Relaxed structures: AgIn3P2Se2

In AgIn3P2Se2, one In atom in 12 (next to 4 P) was replaced by Cd, Tl or Pb. All runs used one cell of 32 atoms, in which the atoms and the lattice relaxed.

AgIn3P2Se2 (P-4m2), relaxed in r2SCAN+rVV10:
{"group": "P-4m2", "cell": {"a": 4.177, "c": 12.166}, "sites": [["Ag", "1a", 0, 0, 0], ["In", "1d", 0, 0, 0.5], ["In", "2f", 0.5, 0.5, 0.2598], ["P", "2g", 0, 0.5, 0.3795], ["Se", "2g", 0, 0.5, 0.8686]]}

AgIn3P2Se2 (P-4m2), relaxed in r2SCANh:
{"group": "P-4m2", "cell": {"a": 4.182, "c": 12.235}, "sites": [["Ag", "1a", 0, 0, 0], ["In", "1d", 0, 0, 0.5], ["In", "2f", 0.5, 0.5, 0.2607], ["P", "2g", 0, 0.5, 0.3801], ["Se", "2g", 0, 0.5, 0.8666]]}

AgIn3P2Se2 (P-4m2), relaxed in HSE06:
{"group": "P-4m2", "cell": {"a": 4.193, "c": 12.265}, "sites": [["Ag", "1a", 0, 0, 0], ["In", "1d", 0, 0, 0.5], ["In", "2f", 0.5, 0.5, 0.2612], ["P", "2g", 0, 0.5, 0.3803], ["Se", "2g", 0, 0.5, 0.8659]]}

Cd substituting for In (next to 4 P) in AgIn3P2Se2 (P-4m2), 1 in 12, relaxed in r2SCAN:
{"group": "I-4m2", "cell": {"a": 8.371, "c": 24.471}, "sites": [["Ag", "2c", 0, 0.5, 0.25], ["Ag", "2d", 0, 0.5, 0.75], ["Ag", "4e", 0, 0, 0.2476], ["Cd", "2a", 0, 0, 0], ["In", "2b", 0, 0, 0.5], ["In", "4f", 0, 0.5, 0.5016], ["In", "16j", 0.2476, 0.2523, 0.6192], ["P", "8i", 0, 0.2494, 0.9398], ["P", "8i", 0, 0.2507, 0.4398], ["Se", "8i", 0, 0.247, 0.6855], ["Se", "8i", 0, 0.252, 0.1836]]}

Cd substituting for In (next to 4 P) in AgIn3P2Se2 (P-4m2), 1 in 12, relaxed in PBEsol:
{"group": "I-4m2", "cell": {"a": 8.332, "c": 24.165}, "sites": [["Ag", "2c", 0, 0.5, 0.25], ["Ag", "2d", 0, 0.5, 0.75], ["Ag", "4e", 0, 0, 0.2477], ["Cd", "2a", 0, 0, 0], ["In", "2b", 0, 0, 0.5], ["In", "4f", 0, 0.5, 0.5017], ["In", "16j", 0.2476, 0.2524, 0.88], ["P", "8i", 0, 0.2483, 0.9397], ["P", "8i", 0, 0.2508, 0.4394], ["Se", "8i", 0, 0.2473, 0.6873], ["Se", "8i", 0, 0.252, 0.1854]]}

Cd substituting for In (next to 4 P) in AgIn3P2Se2 (P-4m2), 1 in 12, relaxed in r2SCAN+rVV10:
{"group": "I-4m2", "cell": {"a": 8.332, "c": 24.358}, "sites": [["Ag", "2c", 0, 0.5, 0.25], ["Ag", "2d", 0, 0.5, 0.75], ["Ag", "4e", 0, 0, 0.2474], ["Cd", "2a", 0, 0, 0], ["In", "2b", 0, 0, 0.5], ["In", "4f", 0, 0.5, 0.5016], ["In", "16j", 0.2474, 0.2523, 0.6195], ["P", "8i", 0, 0.2493, 0.9397], ["P", "8i", 0, 0.2506, 0.4397], ["Se", "8i", 0, 0.2469, 0.686], ["Se", "8i", 0, 0.2523, 0.1839]]}

Tl substituting for In (next to 4 P) in AgIn3P2Se2 (P-4m2), 1 in 12, relaxed in r2SCAN:
{"group": "I-4m2", "cell": {"a": 8.407, "c": 24.468}, "sites": [["Ag", "2c", 0, 0.5, 0.25], ["Ag", "2d", 0, 0.5, 0.75], ["Ag", "4e", 0, 0, 0.249], ["In", "2b", 0, 0, 0.5], ["In", "4f", 0, 0.5, 0.0001], ["In", "16j", 0.2491, 0.2491, 0.3798], ["P", "8i", 0, 0.2499, 0.4399], ["P", "8i", 0, 0.2539, 0.9387], ["Se", "8i", 0, 0.2488, 0.6845], ["Se", "8i", 0, 0.2508, 0.1836], ["Tl", "2a", 0, 0, 0]]}

Tl substituting for In (next to 4 P) in AgIn3P2Se2 (P-4m2), 1 in 12, relaxed in PBEsol:
{"group": "I-4m2", "cell": {"a": 8.377, "c": 24.132}, "sites": [["Ag", "2c", 0, 0.5, 0.25], ["Ag", "2d", 0, 0.5, 0.75], ["Ag", "4e", 0, 0, 0.249], ["In", "2b", 0, 0, 0.5], ["In", "4f", 0, 0.5, 0], ["In", "16j", 0.2491, 0.2491, 0.3788], ["P", "8i", 0, 0.2499, 0.4394], ["P", "8i", 0, 0.2537, 0.9382], ["Se", "8i", 0, 0.2489, 0.6867], ["Se", "8i", 0, 0.2508, 0.1858], ["Tl", "2a", 0, 0, 0]]}

Tl substituting for In (next to 4 P) in AgIn3P2Se2 (P-4m2), 1 in 12, relaxed in r2SCAN+rVV10:
{"group": "I-4m2", "cell": {"a": 8.368, "c": 24.339}, "sites": [["Ag", "2c", 0, 0.5, 0.25], ["Ag", "2d", 0, 0.5, 0.75], ["Ag", "4e", 0, 0, 0.249], ["In", "2b", 0, 0, 0.5], ["In", "4f", 0, 0.5, 0.0001], ["In", "16j", 0.2491, 0.2491, 0.3795], ["P", "8i", 0, 0.2499, 0.4398], ["P", "8i", 0, 0.2539, 0.9385], ["Se", "8i", 0, 0.2488, 0.685], ["Se", "8i", 0, 0.2508, 0.1841], ["Tl", "2a", 0, 0, 0]]}

Tl substituting for In (next to 4 P) in AgIn3P2Se2 (P-4m2), 1 in 12, relaxed in r2SCANh:
{"group": "I-4m2", "cell": {"a": 8.377, "c": 24.481}, "sites": [["Ag", "2c", 0, 0.5, 0.25], ["Ag", "2d", 0, 0.5, 0.75], ["Ag", "4e", 0, 0, 0.2491], ["In", "2b", 0, 0, 0.5], ["In", "4f", 0, 0.5, 0.0001], ["In", "16j", 0.2491, 0.2492, 0.38], ["P", "8i", 0, 0.2499, 0.44], ["P", "8i", 0, 0.2536, 0.9389], ["Se", "8i", 0, 0.2489, 0.6839], ["Se", "8i", 0, 0.2507, 0.1831], ["Tl", "2a", 0, 0, 0]]}

Tl substituting for In (next to 4 P) in AgIn3P2Se2 (P-4m2), 1 in 12, relaxed in HSE06:
{"group": "I-4m2", "cell": {"a": 8.399, "c": 24.545}, "sites": [["Ag", "2c", 0, 0.5, 0.25], ["Ag", "2d", 0, 0.5, 0.75], ["Ag", "4e", 0, 0, 0.2492], ["In", "2b", 0, 0, 0.5], ["In", "4f", 0, 0.5, 0.0001], ["In", "16j", 0.2492, 0.2492, 0.3803], ["P", "8i", 0, 0.2499, 0.4402], ["P", "8i", 0, 0.2533, 0.9391], ["Se", "8i", 0, 0.249, 0.6835], ["Se", "8i", 0, 0.2506, 0.1828], ["Tl", "2a", 0, 0, 0]]}

Pb substituting for In (next to 4 P) in AgIn3P2Se2 (P-4m2), 1 in 12, relaxed in r2SCAN:
{"group": "I-4m2", "cell": {"a": 8.447, "c": 24.494}, "sites": [["Ag", "2c", 0, 0.5, 0.25], ["Ag", "2d", 0, 0.5, 0.75], ["Ag", "4e", 0, 0, 0.2465], ["In", "2b", 0, 0, 0.5], ["In", "4f", 0, 0.5, 0.0008], ["In", "16j", 0.2462, 0.2473, 0.6211], ["P", "8i", 0, 0.2491, 0.4398], ["P", "8i", 0, 0.2627, 0.9365], ["Pb", "2a", 0, 0, 0], ["Se", "8i", 0, 0.2456, 0.6863], ["Se", "8i", 0, 0.2525, 0.1829]]}

Pb substituting for In (next to 4 P) in AgIn3P2Se2 (P-4m2), 1 in 12, relaxed in PBEsol:
{"group": "I-4m2", "cell": {"a": 8.415, "c": 24.152}, "sites": [["Ag", "2c", 0, 0.5, 0.25], ["Ag", "2d", 0, 0.5, 0.75], ["Ag", "4e", 0, 0, 0.2467], ["In", "2b", 0, 0, 0.5], ["In", "4f", 0, 0.5, 0.0008], ["In", "16j", 0.2464, 0.2473, 0.6221], ["P", "8i", 0, 0.2491, 0.4393], ["P", "8i", 0, 0.2621, 0.9361], ["Pb", "2a", 0, 0, 0], ["Se", "8i", 0, 0.2461, 0.6883], ["Se", "8i", 0, 0.2524, 0.1851]]}

Pb substituting for In (next to 4 P) in AgIn3P2Se2 (P-4m2), 1 in 12, relaxed in r2SCAN+rVV10:
{"group": "I-4m2", "cell": {"a": 8.408, "c": 24.36}, "sites": [["Ag", "2c", 0, 0.5, 0.25], ["Ag", "2d", 0, 0.5, 0.75], ["Ag", "4e", 0, 0, 0.2461], ["In", "2b", 0, 0, 0.5], ["In", "4f", 0, 0.5, 0.0009], ["In", "16j", 0.2459, 0.2474, 0.6214], ["P", "8i", 0, 0.2489, 0.4396], ["P", "8i", 0, 0.2629, 0.9364], ["Pb", "2a", 0, 0, 0], ["Se", "8i", 0, 0.2453, 0.6869], ["Se", "8i", 0, 0.2529, 0.1833]]}
